Relaxed crystal structures

BaZnSi (P4/nmm), relaxed in PBE:
{"group": "P4/nmm", "origin": 2, "cell": {"a": 4.487, "c": 7.738}, "sites": [["Zn", "2a", 0.75, 0.25, 0], ["Si", "2c", 0.25, 0.25, 0.1842], ["Ba", "2c", 0.25, 0.25, 0.6842]]}

BaCuSi (P63/mmc), relaxed in PBE:
{"group": "P6_3/mmc", "cell": {"a": 4.197, "c": 9.967}, "sites": [["Ba", "2a", 0, 0, 0], ["Cu", "2c", "1/3", "2/3", 0.25], ["Si", "2d", "1/3", "2/3", 0.75]]}

Ba3Mg4Si4 (I4/mmm), relaxed in PBE:
{"group": "I4/mmm", "cell": {"a": 4.653, "c": 26.766}, "sites": [["Ba", "2a", 0, 0, 0], ["Ba", "4e", 0, 0, 0.2971], ["Mg", "8g", 0, 0.5, 0.102], ["Si", "4e", 0, 0, 0.4542], ["Si", "4e", 0, 0, 0.1626]]}

BaSrSi2 (Pmmn), relaxed in PBE:
{"group": "Pmmn", "origin": 2, "cell": {"a": 4.907, "b": 4.101, "c": 11.762}, "sites": [["Ba", "2a", 0.25, 0.25, 0.1132], ["Si", "2a", 0.25, 0.25, 0.7979], ["Si", "2b", 0.25, 0.75, 0.6772], ["Sr", "2b", 0.25, 0.75, 0.3921]]}
